Relaxed surfaces of LaTlCO4 (P-6m2)

Miller indices refer to the conventional cell with roughly a = 5.3 Å, c = 4.5 Å. A slab's termination, or an adsorbate's site, needn't be the most stable one. Unless it was free, the lattice is the bulk crystal's, which may come from another functional.

A (10-10) slab (3 C, 3 La, 12 O and 3 Tl atoms), relaxed in PBEsol with the first 7 atoms held:
21
Lattice="4.5697 0 0 0 5.2946 0 0 0 27.8673" pbc="T T F"
La 0 2.647 12.405
O 2.285 2.647 12.405
O 0 0 12.643
C 0 0 13.934
O 0 1.117 14.579
O 0 4.177 14.579
Tl 2.285 2.647 15.462
O 2.285 0 7.949
La 0 0 7.962
O 0 2.647 8.035
C 0 2.647 9.313
O 0 1.533 9.98
O 0 3.761 9.98
Tl 2.285 0 10.878
La 0 0 17.009
O 0 2.647 17.154
O 2.285 0 17.296
C 0 2.647 18.473
O 0 1.517 19.077
O 0 3.778 19.077
Tl 2.285 0 19.826

A (11-22) slab (6 C, 6 La, 24 O and 6 Tl atoms), relaxed in PBEsol with the first 16 atoms held:
42
Lattice="6.9939 0 0 0 9.1705 0 0 0 25.7487" pbc="T T F"
O 4.144 2.174 11.01
O 3.832 6.759 11.279
La 2.986 0 12.01
O 6.483 4.585 12.01
O 2.986 4.823 12.01
C 2.986 6.114 12.01
Tl 6.483 7.642 12.01
O 2.14 6.759 12.74
O 1.828 2.174 13.009
O 4.479 0 13.739
O 0.982 0.238 13.739
C 0.982 1.528 13.739
Tl 4.479 3.057 13.739
La 0.982 4.585 13.739
O 0.136 2.174 14.469
O 6.818 6.759 14.739
O 0.589 6.99 7.686
Tl 3.243 7.033 8.2
Tl 1.856 3.307 8.404
C 6.85 6.247 8.442
O 6.91 4.978 8.497
O 3.35 4.856 8.754
La 6.969 9.142 8.834
O 5.98 6.866 9.218
O 5.739 2.154 9.432
O 4.925 0.233 10.225
C 4.933 1.536 10.225
La 5.064 4.585 10.321
O 1.361 8.984 10.301
La 5.897 0 15.428
O 2.607 4.399 15.448
O 6.036 4.818 15.524
C 6.029 6.122 15.523
O 5.222 6.739 16.317
O 4.982 2.281 16.53
La 3.992 4.557 16.915
O 0.618 0.27 16.995
O 4.052 0.393 17.252
C 4.111 1.662 17.307
Tl 2.112 7.892 17.344
Tl 0.725 2.448 17.549
O 3.378 2.405 18.062

A (11-21) slab (10 C, 10 La, 40 O and 10 Tl atoms), relaxed in PBEsol with the first 22 atoms held:
70
Lattice="9.1705 0 0 0 10.5623 0 0 0 27.0934" pbc="T T F"
O 6.759 3.214 12.223
O 2.174 8.495 12.223
O 0 0.677 12.401
Tl 3.057 0.677 12.401
O 4.585 5.958 12.401
Tl 7.642 5.958 12.401
O 2.174 3.421 12.58
O 6.759 8.702 12.58
O 0.238 3.981 13.547
C 1.528 3.981 13.547
La 4.585 3.981 13.547
La 0 9.262 13.547
O 4.823 9.262 13.547
C 6.114 9.262 13.547
O 2.174 4.541 14.514
O 6.759 9.822 14.514
O 4.585 2.004 14.692
Tl 7.642 2.004 14.692
O 0 7.285 14.692
Tl 3.057 7.285 14.692
O 6.759 4.748 14.87
O 2.174 10.029 14.87
Tl 2.609 8.719 7.665
O 2.432 0.833 7.983
O 0.362 8.334 7.971
Tl 8.006 9.953 8.053
O 6.746 5.967 8.156
C 1.69 1.308 8.921
O 0.422 1.207 8.972
C 6.051 6.636 8.983
O 4.78 6.727 9
La 4.597 1.197 9.219
La 8.928 6.526 9.199
O 2.303 1.94 9.905
O 6.715 7.301 9.945
Tl 2.907 4.73 10.147
O 6.769 2.161 10.239
O 0.416 4.66 10.216
O 4.402 10.028 10.213
O 2.186 7.39 10.279
La 0.024 2.533 11.198
O 4.835 2.645 11.239
C 6.136 2.676 11.235
O 0.244 7.9 11.283
C 1.534 7.925 11.256
La 4.636 7.889 11.251
O 4.829 5.343 15.81
C 6.119 5.318 15.837
La 0.051 5.354 15.843
O 0.25 0.036 15.855
C 1.551 0.005 15.858
La 4.61 0.148 15.895
O 6.771 5.853 16.814
O 2.183 0.52 16.854
O 8.988 3.215 16.88
Tl 7.492 8.513 16.946
O 5.001 8.584 16.877
O 2.13 5.942 17.148
O 6.888 0.741 17.188
La 0.012 1.483 17.875
La 4.343 6.717 17.894
O 5.008 1.474 18.122
O 0.195 6.516 18.094
C 1.465 6.607 18.11
C 6.275 1.372 18.172
O 2.161 7.276 18.937
Tl 3.421 3.29 19.04
O 7.017 1.848 19.111
O 4.947 4.91 19.122
Tl 7.194 4.524 19.428

A (11-20) slab (4 C, 4 La, 16 O and 4 Tl atoms), relaxed in PBEsol with the first 12 atoms held:
28
Lattice="4.5697 0 0 0 9.1705 0 0 0 25.8167" pbc="T T F"
O 0 0.238 11.585
C 0 1.528 11.585
La 0 4.585 11.585
O 2.285 4.585 11.585
Tl 2.285 7.642 11.585
O 0 2.174 12.702
O 0 6.759 13.115
La 0 0 14.232
O 2.285 0 14.232
Tl 2.285 3.057 14.232
O 0 4.823 14.232
C 0 6.114 14.232
O 0 6.829 7.932
O 2.285 0.328 9.007
Tl 2.285 3.121 9.028
O 0 4.848 9.04
C 0 6.13 8.986
La 0 9.031 9.044
O 0 6.782 10.157
O 0 2.173 10.464
O 0 6.758 15.353
O 0 2.197 15.66
O 0 0.263 16.777
C 0 1.544 16.831
La 0 4.446 16.773
O 2.285 4.913 16.809
Tl 2.285 7.706 16.789
O 0 2.244 17.884
